Relaxed structures: R-3m SmSI(0001) on Fd-3m Ge(111)

3 cells of SmSI(0001) on 4 of Ge(111), with [1-100] along [10-1]; the film is strained by +1.4% and +1.4% in the plane and −0.9% along its normal. The learned potential PET-MAD placed the film on the substrate, for up to three pairs of terminations. DFT then relaxed up to 6 Å on each side of the interface, with the rest of the substrate held and the rest of the film rigid, and the same atoms of each slab alone.

The interface (56 Ge, 4 H, 12 I, 12 S and 12 Sm atoms), relaxed in r2SCAN+rVV10:
96
Lattice="8.0016 0 0 -4.0008 6.9296 0 0 0 57.6" pbc="T T F"
H 2.011 1.156 7.241
H 6.012 1.156 7.241
H 0.01 4.621 7.241
H 4.011 4.621 7.241
Ge 2.009 1.157 8.783
Ge 6.01 1.157 8.783
Ge 0.009 4.622 8.783
Ge 4.01 4.622 8.783
Ge 0.008 2.312 9.562
Ge 4.009 2.312 9.562
Ge -1.992 5.776 9.562
Ge 2.008 5.776 9.562
Ge 0.007 2.311 12.007
Ge 4.008 2.311 12.007
Ge -1.993 5.775 12.007
Ge 2.008 5.775 12.007
Ge 0.007 0.001 12.829
Ge 4.008 0.001 12.829
Ge -1.993 3.465 12.829
Ge 2.007 3.465 12.829
Ge 0 0 15.279
Ge 4.001 0 15.279
Ge -2 3.465 15.279
Ge 2 3.465 15.279
Ge 2 1.155 16.095
Ge 6.001 1.155 16.095
Ge 0 4.62 16.095
Ge 4.001 4.62 16.095
Ge 2 1.155 18.545
Ge 6.001 1.155 18.545
Ge 0 4.62 18.545
Ge 4.001 4.62 18.545
Ge 0 2.31 19.362
Ge 4.001 2.31 19.362
Ge -2 5.775 19.362
Ge 2 5.775 19.362
Ge 0 2.31 21.812
Ge 4.001 2.31 21.812
Ge -2 5.775 21.812
Ge 2 5.775 21.812
Ge 0 0 22.628
Ge 4.001 0 22.628
Ge -2 3.465 22.628
Ge 2 3.465 22.628
Ge -0.012 0.02 25.08
Ge 4.003 0.037 25.092
Ge -2.001 3.467 25.078
Ge 2.004 3.503 25.086
Ge 1.977 1.187 25.886
Ge -0.024 4.65 25.886
Ge 4.022 4.653 25.901
Ge 6.01 1.181 25.958
Ge 5.714 0.982 28.444
Ge 2.048 1.096 28.387
Ge 3.757 4.454 28.365
Ge 0.045 4.551 28.389
Ge -2.142 5.605 28.64
Ge -0.159 2.125 28.707
Ge 1.947 5.679 29.523
Ge 3.901 2.283 29.556
I 0.121 2.362 32.247
I 4.08 0.012 32.415
I 4.198 4.718 32.399
Sm 1.475 0.044 34.334
Sm 5.448 2.37 34.313
Sm 1.469 4.696 34.313
S 6.8 0.075 35.035
S 2.783 2.381 35.032
S -1.19 4.653 35.054
S 1.465 0.062 37.115
S 5.466 2.372 37.115
S 1.465 4.681 37.115
Sm 6.801 0.062 37.844
Sm 2.8 2.371 37.844
Sm -1.201 4.681 37.844
I 4.133 0.063 39.83
I 0.132 2.373 39.83
I 4.133 4.683 39.83
I 1.466 0.062 43.144
I 5.466 2.372 43.144
I 1.466 4.681 43.144
Sm 6.8 0.062 45.132
Sm 2.8 2.372 45.132
Sm -1.201 4.682 45.132
S 4.133 0.062 45.861
S 0.132 2.372 45.861
S 4.133 4.682 45.861
S 6.801 0.061 47.876
S 2.8 2.371 47.876
S -1.201 4.681 47.876
Sm 4.133 0.059 48.563
Sm 0.132 2.369 48.563
Sm 4.133 4.679 48.563
I 1.465 0.062 50.478
I 5.466 2.372 50.478
I 1.465 4.682 50.478

The strained slab of R-3m SmSI(0001) alone (12 I, 12 S and 12 Sm atoms), relaxed in r2SCAN+rVV10:
36
Lattice="8.0016 0 0 -4.0008 6.9296 0 0 0 32" pbc="T T F"
I 4.121 0.059 6.862
I 0.121 2.369 6.862
I 4.121 4.679 6.862
Sm 1.454 0.059 8.835
Sm 5.455 2.369 8.835
Sm 1.454 4.678 8.835
S 6.789 0.059 9.557
S 2.788 2.369 9.557
S -1.213 4.679 9.557
S 1.456 0.062 11.628
S 5.457 2.372 11.628
S 1.456 4.682 11.628
Sm 6.792 0.062 12.357
Sm 2.791 2.372 12.357
Sm -1.21 4.682 12.357
I 4.124 0.063 14.343
I 0.123 2.373 14.343
I 4.124 4.683 14.343
I 1.457 0.062 17.657
I 5.457 2.372 17.657
I 1.457 4.682 17.657
Sm 6.791 0.062 19.645
Sm 2.791 2.372 19.645
Sm -1.21 4.682 19.645
S 4.124 0.062 20.374
S 0.123 2.372 20.374
S 4.124 4.682 20.374
S 6.792 0.062 22.389
S 2.791 2.371 22.389
S -1.21 4.681 22.389
Sm 4.124 0.06 23.076
Sm 0.123 2.369 23.076
Sm 4.124 4.679 23.076
I 1.456 0.062 24.99
I 5.457 2.372 24.99
I 1.456 4.682 24.99
